Relaxed structures from a DFT study of an adlayer of Cp on Si-terminated NiSi2(111)

They can include metastable forms and reference structures, such as a clean host or a free molecule. Learned potentials proposed many of the starting structures, and made any amorphous part.

A slab (C15H15Ni48Si96), relaxed in rev-vdW-DF2 with the first 72 atoms held:
174
Lattice="13.3188 0 0 -6.6594 11.5344 0 0 0 30" pbc="T T F"
Si 2.22 0 6
Si 8.879 0 6
Si -1.11 1.922 6
Si 5.549 1.922 6
Si 2.22 3.845 6
Si 8.879 3.845 6
Si -1.11 5.767 6
Si 5.55 5.767 6
Si -4.44 7.69 6
Si 2.22 7.69 6
Si -1.11 9.612 6
Si 5.55 9.612 6
Ni 4.44 0 6.785
Ni 11.099 0 6.785
Ni 1.11 1.922 6.785
Ni 7.769 1.922 6.785
Ni -2.22 3.845 6.785
Ni 4.44 3.845 6.785
Ni 1.11 5.767 6.785
Ni 7.769 5.767 6.785
Ni -2.22 7.69 6.785
Ni 4.44 7.69 6.785
Ni -5.549 9.612 6.785
Ni 1.11 9.612 6.785
Si 0 0 7.57
Si 6.659 0 7.57
Si 3.33 1.922 7.57
Si 9.989 1.922 7.57
Si 0 3.845 7.57
Si 6.659 3.845 7.57
Si -3.33 5.767 7.57
Si 3.33 5.767 7.57
Si 0 7.69 7.57
Si 6.659 7.69 7.57
Si -3.33 9.612 7.57
Si 3.33 9.612 7.57
Si 4.44 0 9.139
Si 11.099 0 9.139
Si 1.11 1.922 9.139
Si 7.769 1.922 9.139
Si -2.22 3.845 9.139
Si 4.44 3.845 9.139
Si 1.11 5.767 9.139
Si 7.769 5.767 9.139
Si -2.22 7.69 9.139
Si 4.44 7.69 9.139
Si -5.549 9.612 9.139
Si 1.11 9.612 9.139
Ni 0 0 9.924
Ni 6.659 0 9.924
Ni 3.33 1.922 9.924
Ni 9.989 1.922 9.924
Ni 0 3.845 9.924
Ni 6.659 3.845 9.924
Ni -3.33 5.767 9.924
Ni 3.33 5.767 9.924
Ni 0 7.69 9.924
Ni 6.659 7.69 9.924
Ni -3.33 9.612 9.924
Ni 3.33 9.612 9.924
Si 2.22 0 10.709
Si 8.879 0 10.709
Si -1.11 1.922 10.709
Si 5.549 1.922 10.709
Si 2.22 3.845 10.709
Si 8.879 3.845 10.709
Si -1.11 5.767 10.709
Si 5.55 5.767 10.709
Si -4.44 7.69 10.709
Si 2.22 7.69 10.709
Si -1.11 9.612 10.709
Si 5.55 9.612 10.709
Si 3.344 1.931 12.28
Si 9.995 1.93 12.287
Si 0.006 3.865 12.274
Si 6.668 3.876 12.29
Si -3.331 5.776 12.283
Si 3.352 5.801 12.288
Si 0.027 7.704 12.29
Si 6.66 7.703 12.275
Si -3.324 9.621 12.292
Si 3.337 9.604 12.282
Si 0.005 11.533 12.278
Si 6.661 11.526 12.287
Ni 5.541 1.928 13.041
Ni 12.196 1.939 13.044
Ni 2.239 3.878 13.032
Ni -1.096 5.759 13.045
Ni 5.551 9.609 13.049
Ni 8.901 3.874 13.067
Ni 5.573 5.793 13.067
Ni 2.225 7.7 13.09
Ni 8.856 7.696 13.068
Ni -1.09 9.637 13.062
Ni -4.419 11.527 13.061
Ni 2.226 11.509 13.051
Si 1.112 1.932 13.635
Si 7.774 1.93 13.643
Si -2.209 7.692 13.648
Si 4.454 3.867 13.829
Si 4.445 11.529 13.832
Si 4.455 0.007 13.923
Si -2.21 3.858 13.927
Si 1.116 5.772 13.877
Si 7.779 5.771 13.924
Si 4.446 7.695 13.893
Si 1.112 9.609 13.925
Si 7.759 9.62 13.877
Si 2.25 3.869 15.423
Si 5.575 1.939 15.454
Si -1.092 1.953 15.457
Si 8.95 3.899 15.534
Si -1.106 5.785 15.465
Si 5.593 5.808 15.482
Si -4.45 7.708 15.474
Si 2.23 7.693 15.514
Si 5.546 9.612 15.451
Si -1.073 9.68 15.527
Si -4.376 11.507 15.517
Si 2.222 11.519 15.452
Ni 1.169 1.895 15.812
Ni 7.825 1.973 15.818
Ni -2.197 7.765 15.823
Ni 11.107 0.013 16.107
Ni 4.472 3.881 16.102
Ni 4.489 0.045 16.246
Ni 1.116 5.733 16.177
Ni 4.455 7.704 16.204
Ni -5.564 9.643 16.175
Ni -2.162 3.869 16.256
Ni 7.819 5.781 16.251
Ni 1.116 9.627 16.251
Si 0.016 0.12 16.886
Si 9.921 1.899 16.925
Si 3.266 1.994 16.917
Si 6.696 3.756 16.908
Si 3.339 5.746 16.93
Si -0.089 7.648 16.922
Si -3.295 9.537 16.95
Si 6.78 0.196 17.025
Si 0.125 3.678 17.006
Si -3.195 5.958 17.023
Si 6.688 7.715 16.972
Si 3.352 9.657 16.954
C 7.427 1.298 18.544
C 0.768 2.574 18.525
C 0.201 1.11 18.627
C 6.851 2.756 18.647
C -2.574 7.061 18.553
C 8.977 1.544 18.665
C 2.317 2.343 18.654
C -1.024 7.284 18.663
C -3.131 8.528 18.685
H 12.5 1.077 19.045
H 9.513 0.677 19.081
H 5.827 2.785 19.055
H 2.844 3.214 19.074
H -0.489 6.407 19.06
H -4.152 8.562 19.097
C 1.227 0.422 19.455
H 7.135 0.792 19.491
C 2.392 1.106 19.473
C 9.044 2.78 19.486
H 0.466 3.076 19.471
C 7.87 3.45 19.477
H -2.871 6.549 19.494
C -0.928 8.506 19.502
C -2.093 9.191 19.516
H 7.695 4.421 19.944
H -5.601 10.986 19.925
H 3.311 0.773 19.959
H 9.962 3.13 19.963
H 0 8.831 19.976
H -2.248 10.154 20.005

A slab (C20H20Ni48Si96), relaxed in rev-vdW-DF2 with the first 72 atoms held:
184
Lattice="13.3188 0 0 -6.6594 11.5344 0 0 0 30" pbc="T T F"
Si 2.22 0 6
Si 8.879 0 6
Si -1.11 1.922 6
Si 5.549 1.922 6
Si 2.22 3.845 6
Si 8.879 3.845 6
Si -1.11 5.767 6
Si 5.55 5.767 6
Si -4.44 7.69 6
Si 2.22 7.69 6
Si -1.11 9.612 6
Si 5.55 9.612 6
Ni 4.44 0 6.785
Ni 11.099 0 6.785
Ni 1.11 1.922 6.785
Ni 7.769 1.922 6.785
Ni -2.22 3.845 6.785
Ni 4.44 3.845 6.785
Ni 1.11 5.767 6.785
Ni 7.769 5.767 6.785
Ni -2.22 7.69 6.785
Ni 4.44 7.69 6.785
Ni -5.549 9.612 6.785
Ni 1.11 9.612 6.785
Si 0 0 7.57
Si 6.659 0 7.57
Si 3.33 1.922 7.57
Si 9.989 1.922 7.57
Si 0 3.845 7.57
Si 6.659 3.845 7.57
Si -3.33 5.767 7.57
Si 3.33 5.767 7.57
Si 0 7.69 7.57
Si 6.659 7.69 7.57
Si -3.33 9.612 7.57
Si 3.33 9.612 7.57
Si 4.44 0 9.139
Si 11.099 0 9.139
Si 1.11 1.922 9.139
Si 7.769 1.922 9.139
Si -2.22 3.845 9.139
Si 4.44 3.845 9.139
Si 1.11 5.767 9.139
Si 7.769 5.767 9.139
Si -2.22 7.69 9.139
Si 4.44 7.69 9.139
Si -5.549 9.612 9.139
Si 1.11 9.612 9.139
Ni 0 0 9.924
Ni 6.659 0 9.924
Ni 3.33 1.922 9.924
Ni 9.989 1.922 9.924
Ni 0 3.845 9.924
Ni 6.659 3.845 9.924
Ni -3.33 5.767 9.924
Ni 3.33 5.767 9.924
Ni 0 7.69 9.924
Ni 6.659 7.69 9.924
Ni -3.33 9.612 9.924
Ni 3.33 9.612 9.924
Si 2.22 0 10.709
Si 8.879 0 10.709
Si -1.11 1.922 10.709
Si 5.549 1.922 10.709
Si 2.22 3.845 10.709
Si 8.879 3.845 10.709
Si -1.11 5.767 10.709
Si 5.55 5.767 10.709
Si -4.44 7.69 10.709
Si 2.22 7.69 10.709
Si -1.11 9.612 10.709
Si 5.55 9.612 10.709
Si 0.009 0.011 12.29
Si 3.34 1.919 12.287
Si 9.994 1.941 12.292
Si 0.002 3.87 12.277
Si 6.674 3.858 12.292
Si -3.325 5.774 12.291
Si 3.336 5.78 12.29
Si 0.006 7.704 12.296
Si 6.681 7.703 12.277
Si -3.319 9.624 12.296
Si 3.323 9.618 12.287
Si 0 11.532 12.278
Ni 5.54 1.911 13.038
Ni -1.12 1.955 13.039
Ni 2.228 3.864 13.024
Ni 5.585 5.774 13.038
Ni 5.563 9.628 13.024
Ni 2.216 11.52 13.038
Ni 8.899 3.877 13.074
Ni -1.097 5.759 13.059
Ni 2.198 7.697 13.068
Ni 8.867 7.696 13.059
Ni -1.092 9.642 13.073
Ni -4.421 11.519 13.068
Si 1.112 1.931 13.662
Si 7.771 1.924 13.667
Si -2.217 7.693 13.681
Si 4.448 7.695 13.663
Si 11.101 0.011 13.812
Si 4.45 3.851 13.812
Si 4.446 0.001 13.943
Si -2.217 3.862 13.944
Si 1.115 5.763 13.9
Si 7.785 5.777 13.944
Si 1.109 9.617 13.943
Si 7.765 9.613 13.9
Si 2.24 3.844 15.434
Si 5.541 9.627 15.434
Si 8.877 0.013 15.458
Si 5.565 1.925 15.458
Si -1.096 1.97 15.462
Si -1.097 5.782 15.494
Si 5.586 5.802 15.462
Si -4.431 7.707 15.494
Si 2.16 7.692 15.537
Si -1.064 9.688 15.549
Si -4.405 11.482 15.537
Si 8.925 3.921 15.558
Ni 1.157 1.879 15.841
Ni 7.809 1.988 15.843
Ni 4.381 7.707 15.841
Ni -2.173 7.767 15.856
Ni 11.106 0.034 16.071
Ni 4.468 3.866 16.071
Ni 1.132 5.717 16.202
Ni 7.718 9.604 16.202
Ni 4.463 0.036 16.263
Ni -2.183 3.876 16.269
Ni 7.781 5.813 16.269
Ni 1.133 9.649 16.264
Si -0.008 0.108 16.916
Si 9.917 1.889 16.941
Si 3.264 2.006 16.936
Si 6.67 3.765 16.941
Si 3.43 5.813 16.916
Si 3.438 9.595 16.936
Si 6.771 0.189 17.045
Si 0.119 3.686 17.032
Si -3.217 5.959 17.045
Si -0.079 7.651 16.978
Si 6.465 7.712 17.031
Si -3.32 9.523 16.979
C 0.749 2.573 18.547
C 5.188 7.7 18.547
C 7.408 1.293 18.565
C -2.589 7.048 18.58
C 0.189 1.106 18.659
C 8.958 1.528 18.682
C 2.299 2.355 18.673
C 6.836 2.753 18.681
C 4.197 6.482 18.66
C -1.04 7.28 18.716
C -3.161 8.505 18.717
C 4.224 8.934 18.674
H 9.489 0.657 19.098
H 12.491 1.075 19.086
H 5.816 2.777 19.098
H 2.818 3.23 19.098
H 4.679 5.587 19.085
H -0.507 6.402 19.113
H -4.188 8.528 19.114
H 4.722 9.821 19.098
C 1.225 0.428 19.482
H 7.114 0.784 19.509
C 2.386 1.12 19.492
C 9.035 2.76 19.509
H 0.442 3.075 19.492
C 7.864 3.436 19.509
H -2.891 6.525 19.514
C 3.093 7.04 19.484
H 5.776 7.686 19.491
C 3.112 8.392 19.494
C -0.972 8.495 19.565
C -2.142 9.171 19.565
H 3.31 0.792 19.972
H 9.958 3.103 19.982
H 7.702 4.407 19.981
H 2.329 6.42 19.956
H 2.366 9.028 19.975
H -5.589 10.989 19.953
H -0.056 8.826 20.058
H -2.312 10.13 20.059

A slab (C20H20Ni48Si96), relaxed in rev-vdW-DF2 with the first 72 atoms held:
184
Lattice="13.3188 0 0 -6.6594 11.5344 0 0 0 30" pbc="T T F"
Si 2.22 0 6
Si 8.879 0 6
Si -1.11 1.922 6
Si 5.549 1.922 6
Si 2.22 3.845 6
Si 8.879 3.845 6
Si -1.11 5.767 6
Si 5.55 5.767 6
Si -4.44 7.69 6
Si 2.22 7.69 6
Si -1.11 9.612 6
Si 5.55 9.612 6
Ni 4.44 0 6.785
Ni 11.099 0 6.785
Ni 1.11 1.922 6.785
Ni 7.769 1.922 6.785
Ni -2.22 3.845 6.785
Ni 4.44 3.845 6.785
Ni 1.11 5.767 6.785
Ni 7.769 5.767 6.785
Ni -2.22 7.69 6.785
Ni 4.44 7.69 6.785
Ni -5.549 9.612 6.785
Ni 1.11 9.612 6.785
Si 0 0 7.57
Si 6.659 0 7.57
Si 3.33 1.922 7.57
Si 9.989 1.922 7.57
Si 0 3.845 7.57
Si 6.659 3.845 7.57
Si -3.33 5.767 7.57
Si 3.33 5.767 7.57
Si 0 7.69 7.57
Si 6.659 7.69 7.57
Si -3.33 9.612 7.57
Si 3.33 9.612 7.57
Si 4.44 0 9.139
Si 11.099 0 9.139
Si 1.11 1.922 9.139
Si 7.769 1.922 9.139
Si -2.22 3.845 9.139
Si 4.44 3.845 9.139
Si 1.11 5.767 9.139
Si 7.769 5.767 9.139
Si -2.22 7.69 9.139
Si 4.44 7.69 9.139
Si -5.549 9.612 9.139
Si 1.11 9.612 9.139
Ni 0 0 9.924
Ni 6.659 0 9.924
Ni 3.33 1.922 9.924
Ni 9.989 1.922 9.924
Ni 0 3.845 9.924
Ni 6.659 3.845 9.924
Ni -3.33 5.767 9.924
Ni 3.33 5.767 9.924
Ni 0 7.69 9.924
Ni 6.659 7.69 9.924
Ni -3.33 9.612 9.924
Ni 3.33 9.612 9.924
Si 2.22 0 10.709
Si 8.879 0 10.709
Si -1.11 1.922 10.709
Si 5.549 1.922 10.709
Si 2.22 3.845 10.709
Si 8.879 3.845 10.709
Si -1.11 5.767 10.709
Si 5.55 5.767 10.709
Si -4.44 7.69 10.709
Si 2.22 7.69 10.709
Si -1.11 9.612 10.709
Si 5.55 9.612 10.709
Si 0.006 0.002 12.287
Si 6.663 0.001 12.278
Si 3.342 1.931 12.286
Si 9.995 1.933 12.284
Si 0.003 3.865 12.28
Si 6.667 3.877 12.293
Si -3.334 5.778 12.284
Si 3.349 5.797 12.3
Si 0.025 7.705 12.294
Si 6.661 7.706 12.279
Si -3.323 9.622 12.288
Si 3.336 9.608 12.286
Ni 5.542 1.929 13.038
Ni 12.191 1.942 13.048
Ni 2.232 3.873 13.028
Ni -1.101 5.763 13.04
Ni 5.555 9.62 13.033
Ni 2.224 11.515 13.045
Ni 8.903 3.871 13.065
Ni 5.573 5.793 13.059
Ni 2.223 7.702 13.081
Ni 8.857 7.699 13.064
Ni -1.096 9.64 13.06
Ni -4.416 11.522 13.061
Si 1.112 1.93 13.65
Si 7.773 1.929 13.649
Si -2.213 7.694 13.655
Si 4.449 3.871 13.835
Si 4.443 11.532 13.833
Si 4.455 0.011 13.926
Si -2.211 3.863 13.933
Si 1.116 5.774 13.877
Si 7.777 5.772 13.924
Si 4.448 7.702 13.857
Si 1.109 9.611 13.923
Si 7.756 9.623 13.88
Si 5.549 9.631 15.434
Si 2.216 11.528 15.447
Si -1.088 1.968 15.464
Si 5.566 1.952 15.456
Si 2.245 3.879 15.456
Si 8.947 3.906 15.533
Si -1.112 5.792 15.465
Si 5.589 5.808 15.502
Si 2.223 7.694 15.532
Si 8.861 7.716 15.474
Si -1.077 9.687 15.524
Si -4.378 11.522 15.515
Ni 1.169 1.905 15.826
Ni 7.817 1.983 15.825
Ni -2.204 7.772 15.829
Ni 11.102 0.023 16.104
Ni 4.46 3.891 16.1
Ni 4.461 7.724 16.126
Ni 4.486 0.054 16.247
Ni 1.107 5.742 16.16
Ni 7.816 5.786 16.247
Ni 1.111 9.634 16.245
Ni -5.569 9.655 16.177
Ni -2.165 3.876 16.262
Si 0.007 0.129 16.885
Si 9.918 1.905 16.921
Si 3.271 2.008 16.939
Si 6.684 3.763 16.919
Si -0.095 7.654 16.928
Si -3.304 9.548 16.946
Si 3.357 9.645 16.948
Si 6.775 0.196 17.026
Si 0.135 3.698 17.036
Si 3.356 5.81 16.999
Si -3.204 5.959 17.027
Si 6.659 7.72 16.977
C 7.43 1.294 18.544
C 0.767 2.563 18.549
C 0.177 1.108 18.633
C -2.59 7.071 18.552
C 8.98 1.536 18.662
C 2.312 2.3 18.677
C 6.857 2.753 18.661
C -1.041 7.303 18.676
C -3.158 8.534 18.682
H 12.471 1.086 19.038
C 3.363 5.958 18.995
H 9.517 0.662 19.066
H 5.834 2.772 19.073
H 2.856 3.136 19.142
H -0.51 6.425 19.077
H -4.186 8.561 19.077
H 1.806 7.598 19.227
H 2.75 5.087 19.273
H 5.461 5.146 19.337
C 4.77 5.98 19.442
C 2.834 7.28 19.383
C 1.186 0.39 19.454
H 7.14 0.785 19.489
C 2.366 1.047 19.473
C 9.052 2.761 19.497
H 0.467 3.058 19.499
C 7.88 3.435 19.496
H -2.889 6.559 19.493
C -0.966 8.521 19.523
C -2.136 9.197 19.529
C 5.055 7.223 19.94
C 3.853 8.027 19.91
H -5.661 10.951 19.912
H 3.28 0.692 19.953
H 9.971 3.104 19.976
H 7.714 4.401 19.978
H -0.051 8.853 20.018
H -2.303 10.153 20.026
H 6.025 7.558 20.308
H 3.779 9.059 20.251

A slab (C20H20Ni48Si96), relaxed in rev-vdW-DF2 with the first 72 atoms held:
184
Lattice="13.3188 0 0 -6.6594 11.5344 0 0 0 30" pbc="T T F"
Si 2.22 0 6
Si 8.879 0 6
Si -1.11 1.922 6
Si 5.549 1.922 6
Si 2.22 3.845 6
Si 8.879 3.845 6
Si -1.11 5.767 6
Si 5.55 5.767 6
Si -4.44 7.69 6
Si 2.22 7.69 6
Si -1.11 9.612 6
Si 5.55 9.612 6
Ni 4.44 0 6.785
Ni 11.099 0 6.785
Ni 1.11 1.922 6.785
Ni 7.769 1.922 6.785
Ni -2.22 3.845 6.785
Ni 4.44 3.845 6.785
Ni 1.11 5.767 6.785
Ni 7.769 5.767 6.785
Ni -2.22 7.69 6.785
Ni 4.44 7.69 6.785
Ni -5.549 9.612 6.785
Ni 1.11 9.612 6.785
Si 0 0 7.57
Si 6.659 0 7.57
Si 3.33 1.922 7.57
Si 9.989 1.922 7.57
Si 0 3.845 7.57
Si 6.659 3.845 7.57
Si -3.33 5.767 7.57
Si 3.33 5.767 7.57
Si 0 7.69 7.57
Si 6.659 7.69 7.57
Si -3.33 9.612 7.57
Si 3.33 9.612 7.57
Si 4.44 0 9.139
Si 11.099 0 9.139
Si 1.11 1.922 9.139
Si 7.769 1.922 9.139
Si -2.22 3.845 9.139
Si 4.44 3.845 9.139
Si 1.11 5.767 9.139
Si 7.769 5.767 9.139
Si -2.22 7.69 9.139
Si 4.44 7.69 9.139
Si -5.549 9.612 9.139
Si 1.11 9.612 9.139
Ni 0 0 9.924
Ni 6.659 0 9.924
Ni 3.33 1.922 9.924
Ni 9.989 1.922 9.924
Ni 0 3.845 9.924
Ni 6.659 3.845 9.924
Ni -3.33 5.767 9.924
Ni 3.33 5.767 9.924
Ni 0 7.69 9.924
Ni 6.659 7.69 9.924
Ni -3.33 9.612 9.924
Ni 3.33 9.612 9.924
Si 2.22 0 10.709
Si 8.879 0 10.709
Si -1.11 1.922 10.709
Si 5.549 1.922 10.709
Si 2.22 3.845 10.709
Si 8.879 3.845 10.709
Si -1.11 5.767 10.709
Si 5.55 5.767 10.709
Si -4.44 7.69 10.709
Si 2.22 7.69 10.709
Si -1.11 9.612 10.709
Si 5.55 9.612 10.709
Si 0.008 0.006 12.286
Si 3.335 1.933 12.292
Si 9.999 1.953 12.286
Si 0.006 3.867 12.283
Si 6.655 3.855 12.287
Si -3.324 5.781 12.294
Si 3.321 5.784 12.288
Si 0.01 7.691 12.29
Si 6.675 7.693 12.283
Si -3.323 9.627 12.288
Si 3.341 9.624 12.292
Si 0.014 11.531 12.281
Ni 8.91 0.005 13.038
Ni -1.118 1.946 13.036
Ni 5.539 1.907 13.039
Ni 2.221 3.88 13.049
Ni 5.55 5.758 13.036
Ni -1.087 9.626 13.045
Ni 5.583 9.623 13.047
Ni 8.876 3.885 13.052
Ni -1.093 5.756 13.063
Ni 2.199 7.704 13.067
Ni 8.865 7.706 13.06
Ni -4.425 11.524 13.061
Si 1.111 1.928 13.668
Si 7.772 1.926 13.661
Si -2.217 7.697 13.677
Si 4.446 7.696 13.669
Si 11.129 0.005 13.858
Si 4.436 3.834 13.852
Si 11.085 3.856 13.893
Si 1.11 5.782 13.936
Si 7.753 5.788 13.9
Si -5.538 9.62 13.946
Si 1.123 9.637 13.899
Si -2.212 11.519 13.904
Si 2.233 0.006 15.499
Si 8.943 0.046 15.455
Si 5.558 1.884 15.464
Si -1.098 1.964 15.454
Si 2.238 3.92 15.5
Si 8.861 3.942 15.507
Si -1.084 5.721 15.524
Si 5.515 5.762 15.453
Si -4.437 7.719 15.497
Si 2.161 7.735 15.53
Si -1.075 9.611 15.469
Si 5.593 9.604 15.477
Ni 1.145 2.005 15.844
Ni 7.812 1.993 15.838
Ni 4.374 7.694 15.846
Ni -2.172 7.641 15.853
Ni 11.192 0.026 16.14
Ni 4.435 3.8 16.128
Ni 11.053 3.854 16.188
Ni 7.693 5.824 16.202
Ni 1.152 9.713 16.2
Ni -2.184 11.488 16.209
Ni 1.111 5.799 16.251
Ni -5.527 9.63 16.277
Si 3.256 1.876 16.938
Si 9.92 1.888 16.941
Si 6.654 3.761 16.932
Si -3.344 5.883 16.95
Si 3.445 9.597 16.93
Si 0.114 0.184 17.018
Si 6.772 0.181 17.017
Si 0.001 3.764 16.969
Si 3.42 5.815 16.953
Si 6.459 7.713 17.038
Si -0.074 7.777 16.971
Si -3.212 9.451 17.038
C 0.742 1.288 18.55
C 7.397 1.295 18.543
C 5.181 7.709 18.558
C -2.588 8.344 18.566
C 2.291 1.529 18.678
C 8.947 1.514 18.672
C 0.165 2.741 18.697
C 6.841 2.761 18.67
C 4.212 6.478 18.686
C -3.152 6.881 18.691
C -1.04 8.125 18.708
C 4.197 8.93 18.678
H 9.47 0.633 19.078
H 2.826 0.654 19.08
H -0.86 2.759 19.1
H 5.82 2.791 19.086
H 4.706 5.586 19.104
H 9.145 6.851 19.102
H -0.517 9.002 19.12
H 4.682 9.824 19.101
H 0.452 0.761 19.486
H 7.093 0.784 19.483
C 2.36 2.744 19.529
C 9.031 2.732 19.515
C 1.183 3.409 19.544
C 7.871 3.426 19.51
C -2.125 6.21 19.526
C -0.962 6.899 19.538
C 3.106 7.024 19.511
H 5.772 7.715 19.5
C 3.092 8.376 19.501
H -2.9 8.855 19.504
H 3.276 3.078 20.021
H 9.951 3.051 20.01
H 1.003 4.36 20.047
H 7.713 4.391 19.996
H -2.288 5.245 20.01
H 2.362 6.39 19.995
H -0.044 6.576 20.032
H 2.332 8.999 19.976

A slab (C20H20Ni48Si96), relaxed in rev-vdW-DF2 with the first 72 atoms held:
184
Lattice="13.3188 0 0 -6.6594 11.5344 0 0 0 30" pbc="T T F"
Si 2.22 0 6
Si 8.879 0 6
Si -1.11 1.922 6
Si 5.549 1.922 6
Si 2.22 3.845 6
Si 8.879 3.845 6
Si -1.11 5.767 6
Si 5.55 5.767 6
Si -4.44 7.69 6
Si 2.22 7.69 6
Si -1.11 9.612 6
Si 5.55 9.612 6
Ni 4.44 0 6.785
Ni 11.099 0 6.785
Ni 1.11 1.922 6.785
Ni 7.769 1.922 6.785
Ni -2.22 3.845 6.785
Ni 4.44 3.845 6.785
Ni 1.11 5.767 6.785
Ni 7.769 5.767 6.785
Ni -2.22 7.69 6.785
Ni 4.44 7.69 6.785
Ni -5.549 9.612 6.785
Ni 1.11 9.612 6.785
Si 0 0 7.57
Si 6.659 0 7.57
Si 3.33 1.922 7.57
Si 9.989 1.922 7.57
Si 0 3.845 7.57
Si 6.659 3.845 7.57
Si -3.33 5.767 7.57
Si 3.33 5.767 7.57
Si 0 7.69 7.57
Si 6.659 7.69 7.57
Si -3.33 9.612 7.57
Si 3.33 9.612 7.57
Si 4.44 0 9.139
Si 11.099 0 9.139
Si 1.11 1.922 9.139
Si 7.769 1.922 9.139
Si -2.22 3.845 9.139
Si 4.44 3.845 9.139
Si 1.11 5.767 9.139
Si 7.769 5.767 9.139
Si -2.22 7.69 9.139
Si 4.44 7.69 9.139
Si -5.549 9.612 9.139
Si 1.11 9.612 9.139
Ni 0 0 9.924
Ni 6.659 0 9.924
Ni 3.33 1.922 9.924
Ni 9.989 1.922 9.924
Ni 0 3.845 9.924
Ni 6.659 3.845 9.924
Ni -3.33 5.767 9.924
Ni 3.33 5.767 9.924
Ni 0 7.69 9.924
Ni 6.659 7.69 9.924
Ni -3.33 9.612 9.924
Ni 3.33 9.612 9.924
Si 2.22 0 10.709
Si 8.879 0 10.709
Si -1.11 1.922 10.709
Si 5.549 1.922 10.709
Si 2.22 3.845 10.709
Si 8.879 3.845 10.709
Si -1.11 5.767 10.709
Si 5.55 5.767 10.709
Si -4.44 7.69 10.709
Si 2.22 7.69 10.709
Si -1.11 9.612 10.709
Si 5.55 9.612 10.709
Si 0.012 0.008 12.291
Si 6.657 0.004 12.283
Si 3.348 1.931 12.281
Si 9.996 1.934 12.293
Si -0.005 3.856 12.283
Si 6.677 3.857 12.294
Si -3.332 5.772 12.283
Si 3.342 5.775 12.291
Si 0.007 7.701 12.293
Si 6.677 7.698 12.281
Si -3.312 9.624 12.294
Si 3.325 9.623 12.283
Ni 2.256 0 13.046
Ni 2.228 3.861 13.025
Ni -1.113 5.753 13.041
Ni 5.585 5.767 13.046
Ni 5.558 9.628 13.025
Ni 2.217 11.52 13.041
Ni 5.538 1.927 13.055
Ni 12.193 1.932 13.059
Ni 8.902 3.872 13.074
Ni 2.204 7.699 13.059
Ni 8.868 7.694 13.055
Ni -1.087 9.639 13.074
Si 1.116 1.926 13.664
Si 7.775 1.923 13.674
Si -2.214 7.69 13.674
Si 4.446 7.693 13.664
Si 4.458 0.006 13.941
Si -2.215 3.85 13.945
Si 4.443 3.861 13.852
Si 1.101 5.762 13.86
Si 7.788 5.773 13.941
Si -5.546 9.629 13.852
Si 1.114 9.617 13.945
Si 4.431 11.529 13.86
Si 2.223 3.85 15.436
Si 5.553 9.617 15.436
Si 8.865 0.007 15.47
Si 12.207 1.921 15.487
Si 5.56 1.954 15.479
Si -1.124 5.775 15.47
Si 5.625 5.753 15.502
Si -4.429 7.721 15.479
Si 2.218 7.688 15.487
Si -4.364 11.52 15.502
Si 8.942 3.912 15.555
Si -1.047 9.68 15.555
Ni 1.152 1.879 15.842
Ni 7.806 1.999 15.849
Ni 4.482 7.646 15.843
Ni -2.183 7.767 15.849
Ni 4.44 3.892 16.129
Ni 1.095 5.728 16.141
Ni -5.549 9.659 16.129
Ni 4.425 11.495 16.141
Ni 4.494 0.043 16.262
Ni -2.172 3.849 16.271
Ni 7.824 5.81 16.262
Ni 1.157 9.616 16.271
Si 0.008 0.094 16.917
Si 3.26 2.001 16.946
Si 3.338 5.861 16.918
Si 6.59 7.769 16.946
Si 6.785 0.186 17.047
Si 9.913 1.871 16.953
Si 0.118 3.687 17.024
Si 6.682 3.774 16.961
Si -3.204 5.953 17.047
Si -0.076 7.638 16.953
Si -3.307 9.541 16.961
Si 3.448 9.454 17.024
C 0.753 2.573 18.546
C 4.083 8.34 18.546
C 7.414 1.289 18.573
C -2.575 7.056 18.573
C 0.19 1.107 18.658
C 8.963 1.519 18.697
C 2.3 2.347 18.683
C 6.846 2.751 18.698
C 3.52 6.874 18.658
C -1.026 7.286 18.697
C 5.63 8.115 18.683
C -3.143 8.518 18.698
H 9.492 0.643 19.106
H 12.486 1.077 19.067
H 5.824 2.779 19.109
H 2.825 3.221 19.101
H -0.497 6.411 19.106
H 2.497 6.844 19.067
H -4.165 8.547 19.109
H 6.154 8.989 19.101
C 1.213 0.432 19.496
H 7.115 0.776 19.514
C 2.378 1.118 19.512
C 9.044 2.746 19.528
H 0.443 3.075 19.489
C 7.874 3.424 19.531
C 4.543 6.199 19.497
H -2.874 6.544 19.514
C 5.708 6.886 19.512
C -0.945 8.513 19.528
H 3.772 8.842 19.489
C -2.115 9.191 19.531
H 3.296 0.79 20.002
H 9.966 3.084 20.004
H 7.711 4.391 20.01
H 4.377 5.232 19.977
H 6.626 6.558 20.002
H -0.023 8.852 20.004
H -2.278 10.158 20.01
H -5.612 10.999 19.977
